Relaxed crystal structures

RbZnAuS2 (Cmme), relaxed in r2SCAN:
{"group": "Cmme", "cell": {"a": 6.08, "b": 13.111, "c": 6.33}, "sites": [["Rb", "4g", 0, 0.25, 0.2553], ["Zn", "4a", 0.25, 0, 0], ["Au", "4d", 0, 0, 0.5], ["S", "8m", 0, 0.1013, 0.8025]]}

RbZnAuS2 (Cccm), relaxed in r2SCAN:
{"group": "Cccm", "cell": {"a": 6.359, "b": 13.056, "c": 6.071}, "sites": [["Rb", "4f", 0.25, 0.75, 0], ["Zn", "4a", 0, 0, 0.25], ["Au", "4d", 0, 0.5, 0], ["S", "8l", 0.1977, 0.1012, 0]]}
